Relaxed structures: I4/mmm Ba4As2O(001) on R-3c Al2O3(11-23)

3 cells of Ba4As2O(001) on 2 of Al2O3(11-23), with [010] along [01-1-1]; the film is strained by +4.1% and −1.6% in the plane and −0.6% along its normal. The learned potential PET-MAD placed the film on the substrate, for up to three pairs of terminations. DFT then relaxed up to 6 Å on each side of the interface, with the rest of the substrate held and the rest of the film rigid, and the same atoms of each slab alone.

The interface (64 Al, 18 As, 36 Ba and 105 O atoms), relaxed in r2SCAN+rVV10:
223
Lattice="5.1145 0 0 -0.7048 15.8492 0 0 0 56" pbc="T T F"
Al 4.416 0.338 7.568
O 2.74 0.616 7.578
Al 1.506 8.262 7.568
O -0.17 8.541 7.578
O 3.431 3.357 7.738
O 0.522 11.281 7.738
O 1.076 3.881 7.849
O 4.097 5.739 7.763
O 3.28 11.805 7.849
O 1.187 13.664 7.763
Al 2.481 4.957 7.922
Al -0.429 12.882 7.922
O 1.599 6.601 7.995
O 3.804 14.526 7.995
O 0.41 1.463 8.075
Al 2.046 2.3 8.063
O 2.614 9.388 8.075
Al 4.251 10.224 8.063
Al 4.71 4.222 8.753
Al 4.776 6.993 8.776
Al 1.8 12.147 8.753
Al 1.866 14.917 8.776
O 2.776 4.918 9.746
O -0.134 12.842 9.746
Al 0.255 1.388 9.936
O 2.009 2.165 9.905
O 3.492 7.645 9.884
Al 2.459 9.313 9.936
O 4.213 10.089 9.905
O 0.582 15.57 9.884
O 3.901 0.231 10.009
O 0.991 8.155 10.009
O 0.283 5.72 10.05
Al 2.025 6.515 10.129
O 2.488 13.644 10.05
Al 4.23 14.44 10.129
O 4.568 3.009 10.223
O 1.658 10.933 10.223
Al 2.791 3.528 10.891
Al -0.119 11.452 10.891
Al 2.469 0.737 11.12
Al 4.674 8.662 11.12
O 0.639 1.24 11.785
O 2.844 9.165 11.785
O 1.324 4.016 11.943
Al 0.209 5.634 11.943
O 1.999 6.443 11.943
O 3.529 11.941 11.943
Al 2.414 13.559 11.943
O 4.204 14.368 11.943
O 3.206 2.07 12.177
Al -0.119 2.879 12.176
O 3.881 4.497 12.177
O 0.296 9.994 12.177
Al 2.086 10.804 12.176
O 0.971 12.421 12.177
O 4.556 7.27 12.346
O 1.647 15.195 12.346
Al 2.766 7.768 12.984
Al -0.143 15.693 12.984
Al 2.439 5.013 13.216
Al -0.471 12.938 13.216
O 0.649 5.512 13.854
O 2.853 13.436 13.854
O 4.233 0.361 14.023
Al 3.119 1.978 14.024
O 4.909 2.788 14.023
O 1.324 8.285 14.023
Al 0.209 9.903 14.024
O 1.999 10.712 14.023
O 1.676 0.841 14.257
O 3.206 6.339 14.257
Al -0.119 7.148 14.257
O 3.881 8.766 14.257
O 0.296 14.263 14.257
Al 2.086 15.073 14.257
O 2.352 3.615 14.426
O 4.556 11.539 14.426
Al 0.561 4.113 15.064
Al 2.766 12.037 15.064
Al 0.234 1.358 15.297
Al 2.439 9.283 15.297
O 3.558 1.856 15.935
O 0.649 9.781 15.935
O 4.233 4.63 16.104
Al 3.119 6.247 16.105
O -0.206 7.057 16.104
O 1.324 12.554 16.104
Al 0.209 14.172 16.105
O 1.999 14.981 16.104
O 1.001 2.683 16.338
Al 2.791 3.493 16.337
O 1.676 5.11 16.338
O 3.206 10.608 16.338
Al -0.119 11.417 16.337
O 3.881 13.035 16.338
O 2.351 7.884 16.507
O -0.558 15.808 16.507
Al 3.471 0.457 17.145
Al 0.561 8.382 17.145
Al 0.234 5.627 17.377
Al 2.439 13.552 17.377
O 3.558 6.125 18.015
O 0.649 14.05 18.015
O 2.029 0.974 18.184
Al 0.914 2.592 18.185
O 2.704 3.401 18.184
O 4.234 8.899 18.184
Al 3.119 10.516 18.185
O -0.206 11.326 18.184
O 4.59 1.443 18.438
O 1.012 6.948 18.393
Al 2.805 7.771 18.42
O 1.678 9.387 18.403
O 3.216 14.869 18.422
Al -0.115 15.69 18.465
O 0.157 4.221 18.581
O 2.357 12.159 18.597
Al 3.481 4.715 19.212
Al 0.546 12.663 19.252
Al 0.226 9.893 19.436
Al 3.131 1.934 19.49
O 3.554 10.391 20.126
O 1.368 2.454 20.157
O 2.04 5.235 20.25
Al 0.957 6.842 20.206
Al 3.121 14.773 20.248
O 2.722 7.689 20.256
O 4.219 13.186 20.325
O -0.229 15.591 20.367
O 3.929 3.281 20.469
Al 0.596 4.097 20.513
O 4.61 5.718 20.47
O 0.982 11.203 20.483
Al 2.774 12.028 20.489
O 1.671 13.661 20.517
O 0.174 8.485 20.58
O 3.083 0.523 20.696
Al 3.437 9.05 21.397
Al 1.256 1.116 21.493
Al 3.211 6.242 21.542
Al 0.27 14.177 21.65
O 1.4 6.772 22.121
Al 3.822 3.223 22.272
Al 0.979 11.075 22.325
O 2.617 11.89 22.276
O 0.371 4.09 22.387
Al 0.548 8.353 22.359
O 4.903 1.575 22.483
O 3.991 7.556 22.517
O 1.998 9.412 22.483
O 3.63 14.579 22.536
Al 3.497 0.425 22.611
O 2.5 2.039 22.632
O 2.97 4.806 22.746
O -0.388 9.905 22.696
O 1.087 15.476 22.668
O 0.201 12.692 22.829
Al 1.304 5.37 23.208
Al 3.594 12.841 23.32
Ba 1.104 2.573 24.657
Ba 3.286 8.642 24.684
Ba 0.7 14.504 25.08
As 0.856 6.21 25.396
As 3.227 12.242 25.694
As 3.708 0.993 25.892
Ba 3.69 3.982 27.736
Ba 0.756 11.862 28.041
Ba 3.204 14.549 28.264
Ba 1.24 1.288 28.425
Ba 3.422 9.354 28.41
O 1.124 3.855 28.529
Ba 0.999 6.526 28.486
O 0.649 14.38 28.498
O 0.875 9.203 28.614
As 3.785 1.253 30.514
As 3.55 6.536 30.514
As 3.315 11.819 30.514
Ba 1.111 3.895 31.194
Ba 0.876 9.178 31.194
Ba 0.641 14.461 31.194
Ba 3.786 1.253 33.768
Ba 3.551 6.536 33.768
Ba 3.316 11.819 33.768
As 1.11 3.894 34.448
As 0.875 9.177 34.448
As 0.64 14.46 34.448
Ba 1.228 1.253 36.767
O 3.785 1.253 36.767
Ba 3.667 3.895 36.768
Ba 0.993 6.536 36.767
O 3.55 6.536 36.767
Ba 3.433 9.178 36.768
Ba 0.758 11.819 36.767
O 3.316 11.819 36.767
Ba 3.198 14.461 36.768
As 1.11 3.895 39.087
As 0.875 9.178 39.087
As 0.64 14.461 39.087
Ba 3.785 1.253 39.767
Ba 3.55 6.536 39.767
Ba 3.316 11.819 39.767
Ba 1.111 3.895 42.34
Ba 0.876 9.178 42.34
Ba 0.641 14.461 42.34
As 3.785 1.253 43.02
As 3.55 6.536 43.02
As 3.315 11.819 43.02
Ba 1.224 1.259 45.518
Ba 3.665 3.899 45.452
Ba 0.989 6.542 45.518
Ba 3.43 9.182 45.452
Ba 0.754 11.825 45.518
Ba 3.195 14.466 45.452
O 1.112 3.897 45.872
O 0.877 9.18 45.872
O 0.642 14.463 45.872
As 3.782 1.25 47.71
As 3.547 6.533 47.71
As 3.312 11.816 47.71
Ba 1.111 3.905 48.431
Ba 0.876 9.188 48.431
Ba 0.641 14.472 48.431

The strained slab of I4/mmm Ba4As2O(001) alone (18 As, 36 Ba and 9 O atoms), relaxed in r2SCAN+rVV10:
63
Lattice="5.1145 0 0 -0.7048 15.8492 0 0 0 38.4" pbc="T T F"
Ba 1.118 3.875 7.596
Ba 0.859 9.177 7.598
Ba 0.637 14.434 7.596
As 3.775 1.233 8.265
As 3.544 6.514 8.265
As 3.309 11.796 8.263
O 1.108 3.874 10.147
O 0.867 9.163 10.149
O 0.635 14.439 10.144
Ba 0.985 6.517 10.446
Ba 1.218 1.234 10.45
Ba 3.663 3.877 10.532
Ba 3.424 9.151 10.531
Ba 0.75 11.801 10.463
Ba 3.191 14.447 10.526
As 3.78 1.232 12.946
As 3.545 6.515 12.946
As 3.31 11.798 12.946
Ba 1.106 3.873 13.626
Ba 0.871 9.156 13.626
Ba 0.636 14.439 13.626
Ba 3.781 1.232 16.199
Ba 3.546 6.515 16.199
Ba 3.311 11.798 16.199
As 1.105 3.873 16.879
As 0.87 9.156 16.879
As 0.635 14.439 16.879
Ba 1.223 1.232 19.198
O 3.78 1.232 19.198
Ba 3.663 3.873 19.199
Ba 0.988 6.515 19.198
O 3.546 6.514 19.198
Ba 3.428 9.156 19.199
Ba 0.753 11.798 19.198
O 3.31 11.798 19.198
Ba 3.193 14.439 19.199
As 1.105 3.873 21.518
As 0.87 9.156 21.518
As 0.635 14.439 21.518
Ba 3.78 1.232 22.198
Ba 3.546 6.515 22.198
Ba 3.311 11.798 22.198
Ba 1.106 3.873 24.771
Ba 0.871 9.156 24.771
Ba 0.636 14.439 24.771
As 3.78 1.231 25.451
As 3.545 6.514 25.451
As 3.31 11.797 25.451
Ba 1.219 1.237 27.95
Ba 3.66 3.878 27.883
Ba 0.984 6.52 27.95
Ba 3.425 9.161 27.883
Ba 0.749 11.803 27.95
Ba 3.19 14.444 27.883
O 1.107 3.875 28.303
O 0.872 9.158 28.303
O 0.637 14.441 28.303
As 3.777 1.228 30.141
As 3.542 6.512 30.141
As 3.307 11.795 30.141
Ba 1.106 3.884 30.862
Ba 0.871 9.167 30.862
Ba 0.636 14.45 30.862
